Relaxed crystal structures

LiCo2Rh (P4/mmm), relaxed in r2SCAN:
{"group": "P4/mmm", "cell": {"a": 3.514, "c": 3.873}, "sites": [["Li", "1a", 0, 0, 0], ["Co", "2e", 0, 0.5, 0.5], ["Rh", "1c", 0.5, 0.5, 0]]}

LiCo2Rh (P3m1), relaxed in r2SCAN:
{"group": "P3m1", "cell": {"a": 2.595, "c": 8.422}, "sites": [["Li", "1a", 0, 0, 0], ["Rh", "1b", "1/3", "2/3", 0.2598], ["Co", "1a", 0, 0, 0.5084], ["Co", "1b", "1/3", "2/3", 0.7328]]}

LiCo2Rh (P-3m1), relaxed in r2SCAN:
{"group": "P-3m1", "cell": {"a": 2.609, "c": 16.931}, "sites": [["Li", "2d", "1/3", "2/3", 0.0789], ["Rh", "2d", "2/3", "1/3", 0.2063], ["Co", "2d", "1/3", "2/3", 0.3288], ["Co", "2d", "2/3", "1/3", 0.4414]]}

LiCo2Rh (F-43m), relaxed in r2SCAN:
{"group": "F-43m", "cell": {"a": 5.713}, "sites": [["Li", "4a", 0, 0, 0], ["Co", "4b", 0.5, 0.5, 0.5], ["Rh", "4c", 0.25, 0.25, 0.25], ["Co", "4d", 0.75, 0.75, 0.75]]}

LiCo2Rh (P4mm), relaxed in r2SCAN:
{"group": "P4mm", "cell": {"a": 2.884, "c": 5.638}, "sites": [["Li", "1a", 0, 0, 0], ["Rh", "1b", 0.5, 0.5, 0.2549], ["Co", "1a", 0, 0, 0.5263], ["Co", "1b", 0.5, 0.5, 0.7458]]}

LiCo2Rh (P3m1), relaxed in r2SCAN:
{"group": "P3m1", "cell": {"a": 2.575, "c": 83.621}, "sites": [["Li", "1a", 0, 0, 0], ["Rh", "1b", "1/3", "2/3", 0.0258], ["Li", "1a", 0, 0, 0.0519], ["Rh", "1b", "1/3", "2/3", 0.0779], ["Li", "1a", 0, 0, 0.1039], ["Rh", "1b", "1/3", "2/3", 0.13], ["Li", "1a", 0, 0, 0.156], ["Rh", "1b", "1/3", "2/3", 0.182], ["Li", "1a", 0, 0, 0.2081], ["Rh", "1b", "1/3", "2/3", 0.2341], ["Li", "1a", 0, 0, 0.2601], ["Rh", "1b", "1/3", "2/3", 0.2862], ["Li", "1a", 0, 0, 0.3122], ["Rh", "1b", "1/3", "2/3", 0.3383], ["Li", "1a", 0, 0, 0.3643], ["Rh", "1b", "1/3", "2/3", 0.3903], ["Li", "1a", 0, 0, 0.4163], ["Rh", "1b", "1/3", "2/3", 0.4424], ["Li", "1a", 0, 0, 0.4683], ["Rh", "1b", "1/3", "2/3", 0.4951], ["Co", "1a", 0, 0, 0.5202], ["Co", "1c", "2/3", "1/3", 0.5441], ["Co", "1b", "1/3", "2/3", 0.568], ["Co", "1a", 0, 0, 0.5918], ["Co", "1c", "2/3", "1/3", 0.6156], ["Co", "1b", "1/3", "2/3", 0.6395], ["Co", "1a", 0, 0, 0.6633], ["Co", "1c", "2/3", "1/3", 0.6871], ["Co", "1b", "1/3", "2/3", 0.711], ["Co", "1a", 0, 0, 0.7348], ["Co", "1c", "2/3", "1/3", 0.7587], ["Co", "1b", "1/3", "2/3", 0.7825], ["Co", "1a", 0, 0, 0.8064], ["Co", "1c", "2/3", "1/3", 0.8302], ["Co", "1b", "1/3", "2/3", 0.854], ["Co", "1a", 0, 0, 0.8779], ["Co", "1c", "2/3", "1/3", 0.9017], ["Co", "1b", "1/3", "2/3", 0.9255], ["Co", "1a", 0, 0, 0.9494], ["Co", "1c", "2/3", "1/3", 0.973]]}

LiCo2Rh (Pm), relaxed in r2SCAN:
{"group": "Pm", "cell": {"a": 4.274, "b": 2.58, "c": 43.148, "beta": 90.28}, "sites": [["Li", "1a", 0, 0, 0], ["Rh", "1b", 0.5039, 0.5, 0.0048], ["Li", "1b", -0.0003, 0.5, 0.0481], ["Rh", "1a", 0.5005, 0, 0.0586], ["Li", "1a", 0.0036, 0, 0.098], ["Rh", "1b", 0.5043, 0.5, 0.1133], ["Li", "1b", 0.0054, 0.5, 0.1497], ["Rh", "1a", 0.5061, 0, 0.1671], ["Li", "1a", 0.0079, 0, 0.2026], ["Rh", "1b", 0.5087, 0.5, 0.2212], ["Li", "1b", 0.0105, 0.5, 0.2562], ["Rh", "1a", 0.5113, 0, 0.275], ["Li", "1a", 0.0129, 0, 0.3102], ["Rh", "1b", 0.5136, 0.5, 0.3289], ["Li", "1b", 0.0154, 0.5, 0.3647], ["Rh", "1a", 0.5161, 0, 0.3823], ["Li", "1a", 0.0193, 0, 0.4198], ["Rh", "1b", 0.5203, 0.5, 0.4359], ["Li", "1b", 0.0269, 0.5, 0.4773], ["Rh", "1a", 0.5275, 0, 0.4882], ["Co", "1a", 0.1973, 0, 0.5351], ["Co", "1b", 0.7119, 0.5, 0.5354], ["Co", "1a", 0.5483, 0, 0.5805], ["Co", "1b", 0.0479, 0.5, 0.5813], ["Co", "1a", 0.8981, 0, 0.6277], ["Co", "1b", 0.3992, 0.5, 0.6276], ["Co", "1a", 0.2474, 0, 0.6742], ["Co", "1b", 0.7477, 0.5, 0.6743], ["Co", "1a", 0.5962, 0, 0.7208], ["Co", "1b", 0.0965, 0.5, 0.7208], ["Co", "1a", 0.945, 0, 0.7674], ["Co", "1b", 0.4452, 0.5, 0.7674], ["Co", "1a", 0.2944, 0, 0.814], ["Co", "1b", 0.7943, 0.5, 0.8141], ["Co", "1a", 0.6429, 0, 0.8607], ["Co", "1b", 0.1433, 0.5, 0.8605], ["Co", "1a", 0.9946, 0, 0.9072], ["Co", "1b", 0.4911, 0.5, 0.9076], ["Co", "1a", 0.3408, 0, 0.9538], ["Co", "1b", 0.8352, 0.5, 0.9523]]}

LiCo2Rh (Pm), relaxed in r2SCAN:
{"group": "Pm", "cell": {"a": 4.274, "b": 2.577, "c": 51.879, "beta": 91.69}, "sites": [["Li", "1a", 0, 0, 0], ["Rh", "1b", 0.5053, 0.5, 0.0042], ["Li", "1b", 0.0139, 0.5, 0.04], ["Rh", "1a", 0.5173, 0, 0.0489], ["Li", "1a", 0.0289, 0, 0.0816], ["Rh", "1b", 0.5332, 0.5, 0.0945], ["Li", "1b", 0.0437, 0.5, 0.1247], ["Rh", "1a", 0.5488, 0, 0.1393], ["Li", "1a", 0.059, 0, 0.1687], ["Rh", "1b", 0.5644, 0.5, 0.1843], ["Li", "1b", 0.0748, 0.5, 0.2132], ["Rh", "1a", 0.5805, 0, 0.2292], ["Li", "1a", 0.0906, 0, 0.258], ["Rh", "1b", 0.5962, 0.5, 0.2741], ["Li", "1b", 0.1066, 0.5, 0.303], ["Rh", "1a", 0.6123, 0, 0.319], ["Li", "1a", 0.1227, 0, 0.3481], ["Rh", "1b", 0.6281, 0.5, 0.3638], ["Li", "1b", 0.1389, 0.5, 0.3934], ["Rh", "1a", 0.6441, 0, 0.4083], ["Li", "1a", 0.1564, 0, 0.4394], ["Rh", "1b", 0.6613, 0.5, 0.4529], ["Li", "1b", 0.1787, 0.5, 0.4873], ["Rh", "1a", 0.6822, 0, 0.4964], ["Co", "1a", 0.3636, 0, 0.5354], ["Co", "1b", 0.878, 0.5, 0.5357], ["Co", "1a", 0.7254, 0, 0.5733], ["Co", "1b", 0.2249, 0.5, 0.574], ["Co", "1a", 0.0865, 0, 0.6126], ["Co", "1b", 0.5876, 0.5, 0.6124], ["Co", "1a", 0.4473, 0, 0.6512], ["Co", "1b", 0.9476, 0.5, 0.6513], ["Co", "1a", 0.8073, 0, 0.6901], ["Co", "1b", 0.3076, 0.5, 0.6901], ["Co", "1a", 0.1676, 0, 0.7289], ["Co", "1b", 0.6678, 0.5, 0.7289], ["Co", "1a", 0.5277, 0, 0.7677], ["Co", "1b", 0.0279, 0.5, 0.7677], ["Co", "1a", 0.8879, 0, 0.8065], ["Co", "1b", 0.3881, 0.5, 0.8065], ["Co", "1a", 0.2485, 0, 0.8452], ["Co", "1b", 0.7483, 0.5, 0.8453], ["Co", "1a", 0.6084, 0, 0.8841], ["Co", "1b", 0.1088, 0.5, 0.8839], ["Co", "1a", 0.9711, 0, 0.9228], ["Co", "1b", 0.4676, 0.5, 0.9232], ["Co", "1a", 0.329, 0, 0.9617], ["Co", "1b", 0.8225, 0.5, 0.9603]]}

LiCo2Rh (C2/m), relaxed in r2SCAN:
{"group": "C2/m", "cell": {"a": 8.918, "b": 2.736, "c": 47.36, "beta": 90.24}, "sites": [["Li", "4i", 0.0394, 0, 0.0739], ["Li", "4i", 0.1508, 0, 0.7011], ["Li", "4i", 0.1647, 0, 0.1639], ["Li", "4i", 0.283, 0, 0.2546], ["Li", "4i", 0.2746, 0, 0.7908], ["Li", "4i", 0.394, 0, 0.8816], ["Co", "4i", 0.0477, 0, 0.3775], ["Co", "4i", 0.0512, 0, 0.5661], ["Co", "4i", 0.1432, 0, 0.3218], ["Co", "4i", 0.1456, 0, 0.0063], ["Co", "4i", 0.1501, 0, 0.5095], ["Co", "4i", 0.2492, 0, 0.4529], ["Co", "4i", 0.2505, 0, 0.6421], ["Co", "4i", 0.3484, 0, 0.3961], ["Co", "4i", 0.3505, 0, 0.5849], ["Co", "4i", 0.4489, 0, 0.3399], ["Co", "4i", 0.4505, 0, 0.5283], ["Co", "4i", 0.4655, 0, 0.0301], ["Rh", "4i", 0.0068, 0, 0.2333], ["Rh", "4i", 0.1161, 0, 0.8596], ["Rh", "4i", 0.25, 0, 0.9518], ["Rh", "4i", 0.3231, 0, 0.0941], ["Rh", "4i", 0.4344, 0, 0.7202], ["Rh", "4i", 0.4454, 0, 0.1868]]}
